Relaxed crystal structures

BaCuGa3 (I4mm), relaxed in r2SCAN+rVV10:
{"group": "I4mm", "cell": {"a": 4.4, "c": 10.804}, "sites": [["Ba", "2a", 0, 0, 0], ["Cu", "2a", 0, 0, 0.6301], ["Ga", "2a", 0, 0, 0.3888], ["Ga", "4b", 0, 0.5, 0.2452]]}

BaTl6Bi (Fm-3m), relaxed in r2SCAN+rVV10:
{"group": "Fm-3m", "cell": {"a": 9.973}, "sites": [["Ba", "4a", 0, 0, 0], ["Bi", "4b", 0.5, 0.5, 0.5], ["Tl", "24d", 0, 0.25, 0.25]]}

BaBi7Te2 (R-3m), relaxed in r2SCAN+rVV10:
{"group": "R-3m", "cell": {"a": 4.721, "c": 55.35}, "sites": [["Ba", "3a", 0, 0, 0], ["Te", "6c", 0, 0, 0.2951], ["Bi", "6c", 0, 0, 0.4057], ["Bi", "6c", 0, 0, 0.1024], ["Bi", "6c", 0, 0, 0.1979], ["Bi", "3b", 0, 0, 0.5]]}

BaBiPo8 (R-3m), relaxed in r2SCAN+rVV10:
{"group": "R-3m", "cell": {"a": 4.725, "c": 59.577}, "sites": [["Ba", "3a", 0, 0, 0], ["Po", "6c", 0, 0, 0.2958], ["Po", "6c", 0, 0, 0.4057], ["Po", "6c", 0, 0, 0.1004], ["Po", "6c", 0, 0, 0.1967], ["Bi", "3b", 0, 0, 0.5]]}

BaBi2Po7 (R-3m), relaxed in r2SCAN+rVV10:
{"group": "R-3m", "cell": {"a": 4.582, "c": 63.713}, "sites": [["Ba", "3a", 0, 0, 0], ["Po", "6c", 0, 0, 0.2973], ["Bi", "6c", 0, 0, 0.4017], ["Po", "6c", 0, 0, 0.0957], ["Po", "6c", 0, 0, 0.1956], ["Po", "3b", 0, 0, 0.5]]}

BaBi3Po6 (R-3m), relaxed in r2SCAN+rVV10:
{"group": "R-3m", "cell": {"a": 4.53, "c": 64.514}, "sites": [["Ba", "3a", 0, 0, 0], ["Po", "6c", 0, 0, 0.2973], ["Bi", "6c", 0, 0, 0.4021], ["Po", "6c", 0, 0, 0.0961], ["Po", "6c", 0, 0, 0.1961], ["Bi", "3b", 0, 0, 0.5]]}

BaBiPo8 (I4mm), relaxed in r2SCAN+rVV10:
{"group": "I4mm", "cell": {"a": 4.727, "c": 34.417}, "sites": [["Ba", "2a", 0, 0, 0], ["Po", "2a", 0, 0, 0.1015], ["Po", "2a", 0, 0, 0.1956], ["Po", "2a", 0, 0, 0.2868], ["Bi", "2a", 0, 0, 0.3849], ["Po", "2a", 0, 0, 0.4732], ["Po", "2a", 0, 0, 0.5889], ["Po", "2a", 0, 0, 0.6948], ["Po", "2a", 0, 0, 0.7845], ["Po", "2a", 0, 0, 0.8823]]}

Ba4Bi3Po5 (P-3m1), relaxed in r2SCAN+rVV10:
{"group": "P-3m1", "cell": {"a": 4.974, "c": 23.4}, "sites": [["Bi", "1a", 0, 0, 0], ["Bi", "2d", "1/3", "2/3", 0.0668], ["Po", "2d", "2/3", "1/3", 0.1416], ["Ba", "2c", 0, 0, 0.2311], ["Po", "2d", "1/3", "2/3", 0.3207], ["Ba", "2d", "2/3", "1/3", 0.4104], ["Po", "1b", 0, 0, 0.5]]}
